Relaxed structures from a DFT study of interstitial H near the interface of Si3N4 on Si(001)

They can include metastable forms and reference structures, such as a clean host or a free molecule. Learned potentials proposed many of the starting structures, and made any amorphous part.

A periodic cell (H19N72Si163, charge +1), relaxed in r2SCAN:
254
Lattice="11.5491 0 0 0 11.5491 0 0.5542 0.4135 28.1478" pbc="T T T"
N 6.861 3.532 0.028
Si 6.561 8.954 0.049
N 11.401 5.031 0.097
N 6.555 10.642 0.123
H 0.107 5.996 0.276
N 4.038 3.933 0.469
N 4.158 0.227 0.576
Si 9.714 0.46 0.799
Si 9.922 4.561 0.983
Si 9.716 8.47 0.976
Si 2.481 3.459 1.149
Si 5.642 3.798 1.215
Si 2.55 11.518 1.239
Si 2.816 7.723 1.322
Si 5.647 11.417 1.414
Si 5.21 7.833 1.545
Si 9.97 2.37 2.216
Si 2.127 5.662 2.34
Si 9.77 6.393 2.377
Si 5.887 5.808 2.505
Si 9.632 10.209 2.484
Si 5.996 1.917 2.576
Si 2.166 9.634 2.572
Si 2.27 1.802 2.706
Si 5.719 9.678 2.928
Si 8.04 2.16 3.721
Si 0.188 6.055 3.696
Si 0.204 2.146 3.784
Si 7.875 6.049 3.768
Si 0.103 9.883 3.761
Si 3.968 5.769 3.882
Si 7.827 9.847 3.951
Si 4.15 1.927 4.052
Si 3.842 9.732 4.216
Si 0.189 4.107 5.101
Si 7.934 4.077 5.109
Si 0.175 7.926 5.132
Si 0.17 0.221 5.188
Si 7.898 0.268 5.221
Si 7.858 7.884 5.236
Si 4.052 3.924 5.293
Si 3.954 7.697 5.311
Si 4.01 0.118 5.489
Si 6.025 4.027 6.55
Si 9.836 4.054 6.504
Si 9.819 7.857 6.541
Si 9.816 0.175 6.593
Si 2.069 4.027 6.553
Si 2.027 7.844 6.604
Si 5.935 7.835 6.59
Si 2.018 0.199 6.682
Si 6.018 0.183 6.678
Si 9.821 2.148 7.904
Si 2.064 5.928 7.945
Si 5.976 5.927 7.945
Si 9.829 5.944 7.916
Si 9.815 9.763 7.94
Si 5.985 2.145 7.97
Si 2.046 2.15 7.976
Si 2.075 9.763 7.965
Si 5.98 9.751 7.964
Si 7.919 2.148 9.302
Si 11.694 2.147 9.338
Si 4.016 2.152 9.283
Si 7.905 5.944 9.281
Si 11.723 5.924 9.322
Si 4.017 5.951 9.271
Si 7.894 9.732 9.326
Si 11.725 9.738 9.341
Si 4.028 9.768 9.294
Si 4.029 0.18 10.578
Si 7.906 0.179 10.584
Si 11.723 0.171 10.611
Si 4.01 4.068 10.667
Si 7.902 4.071 10.688
Si 11.729 4.056 10.73
Si 4.026 7.838 10.684
Si 7.891 7.804 10.712
Si 11.736 7.806 10.729
Si 2.115 0.2 11.935
Si 5.965 0.217 11.9
Si 5.939 4.101 12.009
Si 9.809 11.667 11.954
Si 2.124 4.076 12.087
Si 9.809 4.073 12.074
Si 2.127 7.813 12.103
Si 5.94 7.801 12.069
Si 9.807 7.767 12.087
Si 9.822 2.061 13.245
Si 6.03 9.843 13.228
Si 2.166 2.091 13.335
Si 5.934 2.142 13.262
Si 9.806 9.743 13.326
Si 2.073 9.846 13.297
Si 2.146 5.923 13.597
Si 5.891 5.905 13.556
Si 9.808 5.912 13.583
Si 7.88 2.023 14.521
Si 4.079 9.92 14.488
Si 11.743 2.05 14.574
Si 4.08 2.249 14.73
Si 7.886 9.712 14.666
Si 11.714 9.744 14.69
Si 7.82 5.836 14.914
Si 11.765 5.923 14.978
Si 4.027 5.913 15.115
Si 4.377 0.25 15.86
Si 7.919 11.704 15.895
Si 11.57 11.718 15.94
Si 4.123 8.207 15.995
Si 7.868 3.736 16.076
Si 11.706 3.798 16.097
Si 7.781 7.85 16.147
Si 11.83 7.968 16.248
Si 3.999 3.786 16.596
H 3.093 0.518 16.781
H 9.616 9.79 17.139
Si 9.695 0.69 17.315
Si 9.793 3.161 17.292
Si 9.739 8.301 17.32
Si 2.334 8.676 17.395
Si 6.152 11.681 17.407
Si 5.924 8.516 17.471
Si 1.702 11.77 17.502
Si 6.182 3.211 17.647
Si 1.77 3.308 17.745
N 6.108 10.12 18.187
N 2.046 10.261 18.266
N 6.307 1.537 18.457
N 1.503 1.63 18.516
N 2.769 7.449 18.554
N 5.656 7.372 18.747
H 6.392 6.677 18.843
N 9.802 4 18.879
N 6.651 4.327 18.944
H 11.589 7.192 18.906
H 6.8 10.065 18.946
N 1.329 4.519 18.955
N 4.014 5.098 19.429
Si 4.178 6.833 19.416
Si 9.9 11.155 19.45
N 11.107 9.894 19.485
Si 1.356 7.336 19.555
Si 9.796 8.712 19.629
Si 8.224 4.066 19.683
Si 11.32 4.252 19.778
Si 1.216 10.147 19.843
Si 0.721 1.364 20.126
N 8.711 10.071 20.125
Si 6.421 1.678 20.229
Si 5.364 4.293 20.185
N 10.615 0.862 20.305
Si 2.473 4.892 20.272
H 9.992 1.633 20.528
N 7.823 2.62 20.625
N 1.642 8.732 20.563
N 5.098 2.692 20.685
N 0.484 2.934 20.683
N 1.75 6.332 20.824
N 1.563 11.536 20.844
H 4.002 10.277 20.876
N 9.276 7.759 20.992
N 8.388 5.051 21.092
H 6.1 8.633 21.084
N 4.161 7.169 21.189
N 10.947 5.083 21.278
N 5.99 0.555 21.507
Si 2.586 7.723 21.548
H 6.524 5.774 21.604
Si 8.331 9.209 21.618
N 5.779 5.09 21.661
Si 9.587 6.156 21.695
N 3.095 4.369 21.814
N 6.607 9.21 21.754
N 3.982 10.399 21.89
Si 8.29 3.595 22.009
Si 11.242 3.51 22.072
Si 4.881 1.792 22.157
Si 4.29 5.697 22.222
Si 5.694 10.569 22.307
Si 2.651 11.473 22.259
N 3.166 1.576 22.365
N 9.779 2.791 22.392
H 11.595 8.789 22.526
Si 2.503 3.108 22.847
H 11.027 11.565 22.807
N 11.306 7.972 23.053
N 2.412 8.078 23.129
N 0.819 3.046 23.229
N 8.964 9.539 23.235
N 9.287 6.418 23.425
N 7.982 3.811 23.719
N 5.44 2.034 23.812
Si 9.818 8.084 23.842
N 2.1 10.835 23.824
N 10.893 11.52 23.817
N 8.221 0.945 23.855
Si 9.099 2.417 23.915
N 4.221 5.945 23.921
Si 1.102 7.427 23.944
N 6.05 10.824 24.009
N 1.357 5.784 24.093
H 4.442 7.92 24.247
Si 9.228 11.083 24.184
Si 2.671 9.242 24.337
Si 6.588 0.883 24.447
N 3.084 3.53 24.379
H 0.6 5.272 24.54
Si 8.388 5.329 24.49
N 4.307 8.821 24.698
Si 2.826 5.203 24.753
Si 0.797 11.539 24.786
Si 11.981 2.742 24.852
N 7.041 6.306 24.89
Si 5.497 5.641 25.027
N 10.274 2.512 25.08
Si 4.469 2.796 25.073
N 1.404 8.429 25.338
Si 5.561 9.768 25.297
N 1.294 1.485 25.538
N 10.097 8.397 25.561
N 5.241 4.138 25.795
N 11.945 4.085 25.909
N 8.808 10.838 25.857
N 9.115 4.889 26.017
N 6.578 1.012 26.189
N 11.886 10.711 26.156
N 3.926 1.73 26.315
Si 10.304 3.725 26.259
N 6.983 8.842 26.286
Si 11.663 9.034 26.275
Si 8.819 9.227 26.361
N 2.813 5.338 26.491
Si 6.768 7.079 26.452
N 4.747 10.58 26.526
N 5.192 6.519 26.575
Si 2.308 1.716 26.945
Si 5.038 0.635 27.003
H 4.044 10.037 27.009
Si 8.003 11.941 27.033
Si 4.442 5.061 27.077
Si 1.416 4.576 27.167
H 10.257 3.258 27.641
Si 8.583 5.087 27.687
N 7.791 6.587 27.695
Si 12 11.075 27.834
N 9.038 1.331 27.9
N 2.058 3.181 27.942
H 2.989 8.322 28.039
N 11.607 9.245 28.039
N 2.04 11.882 27.997
H 7.755 2.978 28.119
H 8.384 7.316 28.081
N 8.843 9.005 28.07

A periodic cell (H19N72Si163, charge +1), relaxed in r2SCAN:
254
Lattice="11.5491 0 0 0 11.5491 0 0.5542 0.4135 28.1478" pbc="T T T"
N 6.864 3.529 0.029
Si 6.563 8.95 0.043
N 11.406 5.026 0.093
N 6.557 10.639 0.12
H 0.108 5.992 0.266
N 4.041 3.932 0.465
N 4.161 0.224 0.572
Si 9.717 0.458 0.796
Si 9.926 4.558 0.979
Si 9.719 8.468 0.972
Si 2.483 3.458 1.145
Si 5.644 3.798 1.213
Si 2.553 11.519 1.238
Si 2.817 7.723 1.329
Si 5.65 11.416 1.411
Si 5.213 7.833 1.546
Si 9.971 2.37 2.217
Si 2.129 5.662 2.345
Si 9.773 6.39 2.376
Si 5.889 5.808 2.507
Si 9.635 10.207 2.484
Si 5.997 1.918 2.577
Si 2.169 9.636 2.578
Si 2.272 1.805 2.707
Si 5.722 9.679 2.928
Si 8.041 2.163 3.725
Si 0.189 6.056 3.7
Si 0.205 2.149 3.788
Si 7.877 6.051 3.771
Si 0.104 9.884 3.766
Si 3.972 5.772 3.888
Si 7.829 9.85 3.953
Si 4.152 1.931 4.056
Si 3.847 9.734 4.221
Si 0.188 4.11 5.109
Si 7.935 4.081 5.117
Si 0.173 7.927 5.141
Si 0.17 0.225 5.193
Si 7.899 0.272 5.225
Si 7.858 7.887 5.242
Si 4.055 3.929 5.302
Si 3.958 7.699 5.319
Si 4.012 0.122 5.494
Si 9.834 4.061 6.516
Si 9.815 0.181 6.599
Si 2.07 4.032 6.561
Si 6.028 4.035 6.564
Si 2.029 7.848 6.611
Si 5.938 7.839 6.603
Si 9.816 7.861 6.551
Si 2.019 0.203 6.686
Si 6.02 0.187 6.685
Si 9.819 2.153 7.914
Si 9.822 5.952 7.935
Si 9.813 9.77 7.949
Si 5.984 2.149 7.981
Si 2.047 2.154 7.982
Si 2.065 5.933 7.956
Si 5.977 5.935 7.968
Si 2.076 9.769 7.971
Si 5.98 9.758 7.975
Si 4.014 2.157 9.294
Si 7.919 2.154 9.315
Si 11.695 2.154 9.344
Si 11.723 5.934 9.332
Si 4.015 5.959 9.29
Si 7.904 5.953 9.318
Si 7.895 9.742 9.34
Si 11.726 9.746 9.346
Si 4.027 9.775 9.304
Si 4.029 0.186 10.591
Si 7.899 0.187 10.601
Si 11.728 0.177 10.616
Si 4.006 4.07 10.681
Si 7.889 4.066 10.717
Si 11.73 4.064 10.736
Si 7.885 7.828 10.746
Si 11.745 7.819 10.739
Si 4.024 7.851 10.701
Si 2.112 0.205 11.949
Si 5.959 0.225 11.923
Si 5.923 4.088 12.044
Si 9.815 11.676 11.96
Si 2.119 4.085 12.099
Si 9.817 4.086 12.087
Si 2.127 7.83 12.126
Si 5.928 7.827 12.1
Si 9.825 7.782 12.105
Si 2.169 2.098 13.344
Si 5.885 2.129 13.312
Si 9.802 2.064 13.253
Si 9.805 9.77 13.349
Si 2.094 9.864 13.327
Si 5.987 9.87 13.272
Si 2.151 5.932 13.609
Si 5.883 5.914 13.56
Si 9.814 5.924 13.597
Si 7.863 2.033 14.526
Si 11.755 2.059 14.591
Si 4.063 10.005 14.576
Si 7.878 9.72 14.671
Si 11.745 9.743 14.735
Si 4.035 2.213 14.801
Si 7.816 5.848 14.909
Si 11.771 5.93 14.992
Si 4.032 5.925 15.124
Si 7.9 11.711 15.883
Si 11.339 11.734 15.868
Si 4.118 8.215 15.986
Si 4.085 0.282 16.09
Si 7.869 3.754 16.073
Si 11.726 3.803 16.114
Si 7.771 7.855 16.147
Si 11.835 7.967 16.283
Si 4.004 3.811 16.59
H 9.605 9.785 17.136
Si 9.795 3.191 17.288
Si 9.726 8.297 17.319
Si 9.652 0.73 17.354
Si 2.358 8.7 17.405
Si 6.101 11.706 17.371
Si 5.912 8.529 17.464
Si 6.189 3.223 17.645
Si 1.815 3.295 17.736
Si 2.77 0.303 18.059
N 6.097 10.139 18.156
N 2.077 10.255 18.262
N 6.332 1.552 18.437
N 1.629 1.63 18.48
N 2.769 7.439 18.547
N 5.655 7.391 18.747
N 9.809 4.019 18.872
N 6.661 4.341 18.942
N 1.343 4.518 18.939
H 6.401 6.708 18.854
H 11.585 7.162 18.896
H 6.765 10.094 18.935
H 3.836 0.442 19.089
N 4.026 5.101 19.425
Si 4.179 6.836 19.41
N 11.104 9.874 19.445
Si 9.907 11.133 19.438
Si 1.353 7.321 19.54
Si 9.793 8.697 19.625
Si 8.231 4.073 19.679
Si 11.337 4.256 19.765
Si 1.208 10.133 19.803
Si 0.763 1.368 20.051
N 8.724 10.067 20.135
N 10.649 0.873 20.213
Si 6.432 1.68 20.212
Si 5.376 4.301 20.183
Si 2.483 4.889 20.26
H 10.026 1.641 20.443
N 7.838 2.617 20.609
N 1.612 8.721 20.555
N 5.116 2.699 20.68
N 0.491 2.921 20.654
N 1.751 6.323 20.815
N 1.572 11.53 20.799
H 4.015 10.287 20.855
N 9.28 7.75 20.992
N 8.398 5.044 21.095
H 6.104 8.626 21.081
N 4.156 7.172 21.182
N 10.956 5.067 21.274
N 5.999 0.553 21.493
Si 2.576 7.721 21.533
H 6.532 5.781 21.61
Si 8.335 9.2 21.62
N 5.784 5.101 21.66
Si 9.599 6.145 21.696
N 6.611 9.206 21.748
N 3.102 4.367 21.805
N 3.986 10.396 21.871
Si 11.249 3.485 22.05
Si 8.305 3.581 21.999
Si 4.89 1.79 22.143
Si 4.291 5.702 22.214
Si 2.654 11.47 22.23
N 3.172 1.572 22.342
Si 5.698 10.568 22.294
N 9.788 2.764 22.379
H 11.595 8.771 22.507
Si 2.511 3.103 22.832
H 11.03 11.552 22.803
N 11.307 7.962 23.048
N 2.412 8.076 23.116
N 0.827 3.034 23.212
N 8.966 9.53 23.236
N 9.295 6.408 23.426
N 7.997 3.799 23.708
N 5.442 2.028 23.803
Si 9.823 8.075 23.841
N 2.099 10.835 23.8
N 10.895 11.513 23.812
N 8.226 0.935 23.852
Si 9.11 2.404 23.906
N 4.222 5.943 23.915
Si 1.106 7.423 23.936
N 6.052 10.82 24
N 1.361 5.78 24.086
H 4.44 7.917 24.241
Si 9.231 11.074 24.182
Si 2.672 9.243 24.32
Si 6.59 0.878 24.439
N 3.087 3.523 24.369
H 0.6 5.269 24.524
Si 8.393 5.317 24.485
Si 2.829 5.197 24.745
N 4.306 8.821 24.687
Si 11.991 2.739 24.839
Si 0.803 11.536 24.776
N 7.046 6.296 24.885
Si 5.499 5.636 25.019
N 10.284 2.504 25.071
Si 4.472 2.79 25.064
N 1.408 8.428 25.327
Si 5.562 9.766 25.287
N 1.301 1.481 25.53
N 10.102 8.392 25.56
N 5.243 4.133 25.787
N 11.951 4.08 25.9
N 8.814 10.833 25.856
N 9.117 4.876 26.013
N 11.897 10.709 26.148
N 6.581 1.006 26.182
N 3.93 1.727 26.309
Si 10.311 3.716 26.252
N 6.987 8.836 26.282
Si 11.669 9.032 26.268
Si 6.772 7.072 26.444
Si 8.823 9.221 26.358
N 2.817 5.331 26.484
N 4.752 10.576 26.52
N 5.196 6.514 26.568
Si 2.312 1.713 26.939
Si 5.042 0.631 26.998
H 4.043 10.033 26.997
Si 8.006 11.938 27.029
Si 4.446 5.056 27.069
Si 1.42 4.571 27.159
H 10.268 3.251 27.636
Si 8.587 5.081 27.682
N 7.795 6.581 27.689
Si 12.004 11.074 27.827
N 9.039 1.328 27.898
N 2.061 3.177 27.938
H 2.989 8.321 28.046
N 11.608 9.245 28.033
N 2.043 11.881 27.996
H 7.758 2.975 28.122
H 8.386 7.311 28.076
N 8.845 9 28.068

A periodic cell (H19N72Si163, charge +1), relaxed in r2SCAN:
254
Lattice="11.5491 0 0 0 11.5491 0 0.5542 0.4135 28.1478" pbc="T T T"
N 6.865 3.532 0.026
N 11.405 5.032 0.091
Si 6.569 8.953 0.051
N 6.562 10.641 0.124
H 0.114 5.994 0.277
N 4.042 3.938 0.467
N 4.162 0.224 0.574
Si 9.72 0.46 0.803
Si 9.927 4.559 0.978
Si 9.723 8.47 0.976
Si 2.484 3.463 1.147
Si 5.646 3.8 1.214
Si 2.553 11.521 1.239
Si 2.814 7.727 1.323
Si 5.65 11.416 1.415
Si 5.21 7.833 1.544
Si 9.97 2.372 2.218
Si 2.126 5.666 2.341
Si 9.769 6.391 2.375
Si 5.887 5.809 2.507
Si 9.631 10.208 2.486
Si 5.995 1.919 2.577
Si 2.164 9.637 2.574
Si 2.268 1.807 2.705
Si 5.716 9.677 2.929
Si 8.038 2.163 3.723
Si 0.184 6.056 3.698
Si 0.201 2.149 3.787
Si 7.873 6.051 3.77
Si 0.099 9.884 3.765
Si 3.966 5.772 3.884
Si 7.824 9.848 3.952
Si 4.147 1.931 4.054
Si 3.838 9.733 4.218
Si 0.179 4.11 5.107
Si 7.926 4.08 5.113
Si 0.164 7.926 5.138
Si 0.163 0.223 5.19
Si 7.89 0.271 5.222
Si 7.85 7.886 5.239
Si 4.043 3.927 5.298
Si 3.946 7.698 5.316
Si 4.002 0.121 5.49
Si 9.824 4.059 6.512
Si 9.806 7.859 6.548
Si 9.806 0.178 6.595
Si 2.058 4.031 6.558
Si 6.016 4.031 6.555
Si 2.017 7.845 6.609
Si 5.927 7.836 6.596
Si 2.009 0.202 6.684
Si 6.009 0.185 6.679
Si 9.805 2.149 7.908
Si 9.806 5.949 7.93
Si 9.8 9.768 7.944
Si 5.971 2.146 7.973
Si 2.032 2.153 7.979
Si 2.047 5.93 7.954
Si 5.962 5.929 7.955
Si 2.061 9.766 7.968
Si 5.966 9.755 7.968
Si 7.904 2.146 9.307
Si 11.678 2.149 9.34
Si 4.001 2.153 9.285
Si 7.882 5.945 9.307
Si 11.702 5.929 9.33
Si 4.001 5.954 9.278
Si 7.878 9.738 9.332
Si 11.709 9.744 9.344
Si 4.013 9.774 9.296
Si 4.009 0.184 10.584
Si 7.882 0.182 10.595
Si 11.705 0.175 10.616
Si 3.99 4.067 10.671
Si 7.878 4.06 10.705
Si 11.701 4.057 10.734
Si 4.007 7.845 10.687
Si 7.863 7.819 10.73
Si 11.716 7.815 10.736
Si 2.094 0.205 11.943
Si 5.94 0.223 11.912
Si 5.91 4.079 12.025
Si 9.789 11.672 11.958
Si 2.098 4.074 12.081
Si 9.788 4.06 12.092
Si 2.109 7.827 12.106
Si 5.907 7.829 12.089
Si 9.786 7.78 12.096
Si 9.796 2.047 13.274
Si 2.133 2.1 13.341
Si 5.877 2.126 13.3
Si 9.777 9.755 13.339
Si 2.063 9.853 13.31
Si 5.964 9.871 13.268
Si 5.883 5.906 13.536
Si 2.133 5.926 13.581
Si 9.785 5.917 13.582
Si 7.838 2.015 14.531
Si 11.725 2.013 14.598
Si 4.027 10.023 14.559
Si 7.848 9.738 14.668
Si 11.696 9.774 14.689
Si 4.016 2.213 14.769
Si 7.798 5.843 14.914
Si 11.753 5.905 14.961
Si 4.027 5.9 15.078
Si 4.139 8.189 15.92
Si 7.824 11.709 15.925
Si 11.591 11.699 16.021
Si 4 0.3 16.095
Si 7.858 3.743 16.073
Si 11.71 3.789 16.092
Si 7.752 7.87 16.137
Si 11.779 7.964 16.207
Si 3.997 3.814 16.564
H 9.601 9.794 17.128
Si 1.958 0.322 17.338
Si 9.65 0.697 17.287
Si 9.789 3.167 17.279
Si 9.712 8.305 17.309
Si 2.33 8.518 17.293
Si 6.001 11.709 17.39
Si 5.884 8.521 17.456
Si 6.169 3.224 17.642
Si 1.81 3.353 17.722
N 5.956 10.133 18.195
N 2.207 10.266 18.281
N 6.27 1.55 18.455
N 1.626 1.667 18.468
N 2.759 7.414 18.546
H 3.187 10.335 18.591
N 5.647 7.369 18.731
H 6.374 6.66 18.787
N 9.809 4.006 18.867
N 6.651 4.339 18.942
N 1.336 4.552 18.939
H 11.58 7.209 18.913
H 6.633 10.091 18.966
N 4.017 5.092 19.437
Si 4.182 6.817 19.413
N 11.162 9.909 19.363
Si 9.935 11.174 19.385
Si 1.352 7.333 19.558
Si 9.833 8.718 19.607
Si 8.23 4.074 19.668
Si 11.332 4.257 19.756
Si 1.213 10.159 19.86
Si 0.795 1.386 20.047
N 8.794 10.086 20.133
N 10.692 0.87 20.223
Si 6.427 1.688 20.218
Si 5.375 4.299 20.191
Si 2.471 4.893 20.276
H 10.07 1.638 20.459
N 1.665 8.741 20.548
N 7.837 2.622 20.604
N 5.114 2.703 20.701
N 0.523 2.939 20.652
N 1.751 6.34 20.832
N 1.616 11.548 20.809
H 4.027 10.234 20.898
N 9.321 7.765 20.976
N 8.404 5.053 21.082
H 6.141 8.641 21.066
N 4.165 7.175 21.18
N 10.963 5.072 21.267
N 6.007 0.561 21.503
Si 2.593 7.723 21.549
H 6.536 5.787 21.606
Si 8.376 9.22 21.607
N 5.79 5.105 21.662
Si 9.608 6.153 21.683
N 6.648 9.228 21.727
N 3.102 4.377 21.816
N 4.009 10.395 21.904
Si 11.264 3.493 22.046
Si 8.315 3.589 21.989
Si 4.905 1.798 22.163
Si 4.299 5.702 22.221
Si 5.727 10.575 22.304
Si 2.679 11.479 22.257
N 3.188 1.579 22.365
N 9.8 2.771 22.367
H 11.61 8.819 22.568
Si 2.52 3.109 22.844
H 11.035 11.584 22.805
N 11.322 7.978 23.055
N 2.422 8.085 23.126
N 0.835 3.039 23.214
N 8.985 9.539 23.233
N 9.303 6.419 23.414
N 8.01 3.809 23.697
N 5.457 2.034 23.817
Si 9.832 8.082 23.843
N 2.111 10.839 23.814
N 10.906 11.522 23.814
N 8.237 0.944 23.853
Si 9.12 2.413 23.898
N 4.23 5.949 23.919
Si 1.116 7.431 23.947
N 6.073 10.823 24.008
N 1.369 5.787 24.089
H 4.453 7.921 24.246
Si 9.242 11.082 24.185
Si 2.685 9.248 24.335
N 3.096 3.531 24.378
Si 6.605 0.883 24.451
H 0.611 5.276 24.535
Si 8.401 5.326 24.479
N 4.321 8.824 24.694
Si 11.998 2.746 24.841
Si 2.836 5.205 24.752
Si 0.809 11.543 24.784
N 7.054 6.303 24.882
Si 5.507 5.641 25.023
N 10.291 2.515 25.065
Si 4.481 2.796 25.075
N 1.419 8.435 25.337
Si 5.577 9.768 25.295
N 1.307 1.488 25.532
N 10.108 8.397 25.562
N 5.25 4.141 25.793
N 11.957 4.088 25.899
N 8.82 10.838 25.857
N 9.122 4.883 26.008
N 6.589 1.012 26.19
Si 10.316 3.724 26.249
N 11.897 10.715 26.152
N 3.936 1.731 26.315
N 6.994 8.841 26.281
Si 11.674 9.037 26.275
Si 6.78 7.078 26.445
Si 8.829 9.226 26.361
N 2.822 5.342 26.488
N 4.757 10.582 26.519
N 5.204 6.521 26.569
Si 2.317 1.719 26.943
Si 5.047 0.635 27.004
H 4.057 10.036 27.003
Si 8.012 11.94 27.036
Si 4.451 5.066 27.075
Si 1.424 4.578 27.162
H 10.272 3.252 27.629
Si 8.591 5.082 27.68
N 7.803 6.584 27.687
Si 12.006 11.079 27.833
N 9.047 1.332 27.899
N 2.065 3.184 27.936
H 2.989 8.325 28.039
N 11.612 9.249 28.037
N 2.046 11.885 27.994
H 7.759 2.978 28.12
H 8.394 7.312 28.079
N 8.85 9.004 28.069
